Relaxed structures: P21/c Pt5Se4(001) on I-42d ZnSnP2(110)

3 cells of Pt5Se4(001) on 2 of ZnSnP2(110), with [1-10] along [1-10]; the film is strained by −0.7% and −1.5% in the plane and +1.3% along its normal. The learned potential PET-MAD placed the film on the substrate, for up to three pairs of terminations. DFT then relaxed up to 6 Å on each side of the interface, with the rest of the substrate held and the rest of the film rigid, and the same atoms of each slab alone.

The interface (48 P, 45 Pt, 36 Se, 24 Sn and 24 Zn atoms), relaxed in r2SCAN+rVV10:
177
Lattice="4.5909 6.5062 0 -9.2205 6.5062 0 0 0 51.84" pbc="T T F"
P 1.235 3.892 6.518
P -1.08 10.398 6.518
P -1.019 0.788 6.582
P -3.334 7.294 6.582
Sn -5.507 6.217 7.142
Sn 1.399 6.217 7.142
Zn -0.829 3.083 7.176
Zn -3.144 9.589 7.176
Zn 2.241 3.29 8.614
Zn -0.074 9.797 8.614
P -2.381 3.985 8.669
Sn -9.19 6.495 8.729
Sn -2.284 6.495 8.729
P -4.696 10.491 8.669
P -6.864 7.426 8.839
P 0.041 7.426 8.839
P -5.707 4.122 10.628
P 1.199 4.122 10.628
Sn -1.162 3.244 10.745
Sn -3.476 9.75 10.745
Zn -5.755 6.502 10.754
Zn 1.151 6.502 10.754
P -3.501 7.238 10.827
P 3.405 7.238 10.827
P -6.97 7.248 12.641
P -0.065 7.248 12.641
Zn 0 0 12.728
Sn -4.61 3.253 12.728
Sn 2.296 3.253 12.728
Zn -2.315 6.506 12.728
P -2.26 4.138 12.815
P -4.575 10.644 12.815
P -1.102 0.884 14.631
P -3.417 7.391 14.631
Zn -1.157 3.253 14.718
Sn -5.768 6.506 14.718
Sn 1.138 6.506 14.718
Zn -3.472 9.759 14.718
P 1.093 3.995 14.805
P -1.222 10.502 14.805
P -2.36 3.995 16.622
P -4.675 10.502 16.622
Sn 0 0 16.709
Zn -4.61 3.253 16.709
Zn 2.296 3.253 16.709
Sn -2.315 6.506 16.709
P -6.87 7.391 16.796
P 0.036 7.391 16.796
P -5.713 4.138 18.613
P 1.193 4.138 18.613
Sn -1.157 3.253 18.7
Zn -5.768 6.506 18.7
Zn 1.138 6.506 18.7
Sn -3.472 9.759 18.7
P -3.518 7.248 18.787
P 3.388 7.248 18.787
P -6.97 7.248 20.604
P -0.065 7.248 20.604
Zn 0 0 20.691
Sn -4.61 3.253 20.691
Sn 2.296 3.253 20.691
Zn -2.315 6.506 20.691
P -2.26 4.138 20.778
P -4.575 10.644 20.778
P -1.102 0.884 22.594
P -3.417 7.391 22.594
Zn -1.157 3.253 22.681
Sn -5.768 6.506 22.681
Sn 1.138 6.506 22.681
Zn -3.472 9.759 22.681
P 1.093 3.995 22.768
P -1.222 10.502 22.768
P -2.449 4.032 24.492
Zn -6.824 9.662 24.586
P -4.596 10.428 24.64
Sn -4.584 12.941 24.632
Zn -4.701 3.363 24.746
Sn -2.364 6.536 24.714
P -0.035 7.5 24.707
P -6.823 7.319 24.82
P 1.158 4.215 26.236
Sn -1.115 3.219 26.429
Zn 1.069 6.527 26.501
P 3.335 7.222 26.606
P -5.674 4.169 26.802
Sn -3.422 9.744 26.799
Zn -5.829 6.621 26.928
P -3.514 7.219 26.914
Zn -2.048 6.145 28.419
Zn 0.05 0.28 28.49
Sn 1.976 3.797 28.542
Sn 0.308 9.33 28.509
P -2 3.825 28.623
P 0.184 6.785 28.65
P -7.1 7.78 28.674
P -4.784 10.894 28.669
Pt 1.377 5.619 30.498
Se 2.972 7.504 30.785
Pt -6.142 7.749 30.795
Se -4.777 9.758 30.846
Pt -4.628 3.611 30.95
Se -3.297 5.637 30.979
Se 0.033 3.596 31.065
Se -1.438 8.122 31.119
Se -7.473 5.764 31.179
Pt 2.964 4.603 32.378
Pt -2.972 2.359 32.5
Pt 0.002 0.241 32.614
Pt -1.546 4.655 32.623
Pt -0.004 6.805 32.583
Pt 1.494 2.459 32.656
Pt -4.636 6.833 32.715
Pt -3.021 8.997 32.71
Pt -6.117 4.655 32.817
Se 1.411 5.491 34.07
Se -1.382 1.563 34.169
Se -4.598 3.295 34.195
Se -6.317 7.704 34.235
Se -4.563 10.301 34.164
Se -2.894 5.943 34.263
Pt -0.018 3.551 34.499
Pt -7.731 5.742 34.563
Pt -1.477 7.895 34.554
Pt -3.821 4.636 36.236
Pt 2.313 6.805 36.236
Pt -5.365 8.974 36.236
Se 1.55 3.11 36.612
Se -1.505 3.991 36.55
Se -6.128 5.279 36.612
Se 0.007 7.447 36.612
Se -3.048 8.328 36.55
Se -4.591 12.666 36.55
Pt -1.765 2.09 38.126
Pt -3.308 6.427 38.126
Pt -4.851 10.764 38.126
Pt 0.824 1.374 38.179
Pt 1.824 4.987 38.152
Pt -0.719 5.712 38.179
Pt -5.854 7.155 38.152
Pt 0.281 9.324 38.152
Pt -2.262 10.049 38.179
Se -4.038 4.689 39.691
Se 2.096 6.858 39.691
Se -5.581 9.026 39.691
Se -0.985 3.809 39.756
Se -2.528 8.146 39.756
Se -4.071 12.484 39.756
Pt 1.334 3.166 40.071
Pt -6.344 5.335 40.071
Pt -0.21 7.504 40.071
Pt -2.495 4.247 41.776
Pt 3.639 6.415 41.776
Pt -4.038 8.584 41.776
Se 0.399 1.888 42.107
Se 2.224 4.47 42.109
Se -1.144 6.226 42.107
Se -5.454 6.639 42.109
Se 0.681 8.807 42.109
Se -2.688 10.563 42.107
Pt -3.994 5.319 43.635
Pt 2.14 7.487 43.635
Pt -5.538 9.656 43.635
Pt -0.983 3.186 43.706
Pt 0.527 5.399 43.674
Pt -2.527 7.523 43.706
Pt -7.15 7.568 43.674
Pt -1.016 9.736 43.674
Pt -4.07 11.861 43.706
Se -2.647 4.091 45.278
Se 3.487 6.259 45.278
Se -4.19 8.428 45.278
Se 0.731 2.314 45.364
Pt 2.106 4.279 45.376
Pt -5.571 6.448 45.376
Se -0.812 6.652 45.364
Pt 0.563 8.617 45.376
Se -2.355 10.989 45.364

The strained slab of P21/c Pt5Se4(001) alone (45 Pt and 36 Se atoms), relaxed in r2SCAN+rVV10:
81
Lattice="4.5909 6.5062 0 -9.2205 6.5062 0 0 0 28" pbc="T T F"
Se -1.681 1.187 6.751
Pt -4.584 3.546 6.785
Se -3.224 5.525 6.751
Pt 1.55 5.715 6.785
Pt -6.128 7.883 6.785
Se -4.768 9.862 6.751
Se 0.173 3.729 6.86
Se -7.504 5.898 6.86
Se -1.37 8.066 6.86
Pt 0.04 0.303 8.44
Pt -1.503 4.64 8.44
Pt -3.046 8.978 8.44
Pt -3.022 2.436 8.473
Pt 1.524 2.511 8.518
Pt 3.112 4.605 8.473
Pt -6.153 4.679 8.518
Pt -4.566 6.774 8.473
Pt -0.019 6.848 8.518
Se -1.358 1.593 10.036
Se -2.901 5.93 10.036
Se -4.444 10.268 10.036
Se -4.724 3.359 10.055
Se 1.411 5.528 10.054
Se -6.267 7.697 10.055
Pt -0.012 3.579 10.366
Pt -7.689 5.748 10.366
Pt -1.555 7.917 10.366
Pt -3.826 4.659 12.084
Pt 2.308 6.827 12.084
Pt -5.369 8.996 12.084
Se -1.509 4.013 12.398
Se -3.053 8.351 12.398
Se -4.596 12.688 12.398
Se 1.545 3.132 12.46
Se -6.132 5.301 12.46
Se 0.002 7.47 12.46
Pt 0.819 1.397 14.027
Pt -1.769 2.112 13.973
Pt 1.819 5.009 14
Pt -0.724 5.734 14.027
Pt -3.313 6.449 13.973
Pt -5.858 7.178 14
Pt 0.276 9.347 14
Pt -2.267 10.072 14.027
Pt -4.856 10.787 13.973
Se -4.043 4.711 15.539
Se 2.091 6.88 15.539
Se -5.586 9.049 15.539
Se -0.99 3.832 15.604
Se -2.533 8.169 15.604
Se -4.076 12.506 15.604
Pt 1.329 3.189 15.919
Pt -6.348 5.357 15.919
Pt -0.214 7.526 15.919
Pt -2.5 4.269 17.623
Pt 3.634 6.438 17.623
Pt -4.043 8.607 17.623
Se 0.394 1.91 17.954
Se 2.219 4.492 17.957
Se -1.149 6.248 17.954
Se -5.458 6.661 17.957
Se 0.676 8.83 17.957
Se -2.692 10.585 17.954
Pt -3.999 5.341 19.483
Pt 0.522 5.421 19.522
Pt 2.135 7.51 19.483
Pt -7.155 7.59 19.522
Pt -5.542 9.678 19.483
Pt -1.021 9.759 19.522
Pt -0.988 3.208 19.553
Pt -2.531 7.545 19.553
Pt -4.075 11.883 19.553
Se -2.652 4.113 21.126
Se 3.482 6.282 21.126
Se -4.195 8.451 21.126
Se 0.726 2.337 21.212
Pt 2.101 4.302 21.224
Pt -5.576 6.471 21.224
Se -0.817 6.674 21.212
Pt 0.558 8.639 21.224
Se -2.36 11.012 21.212
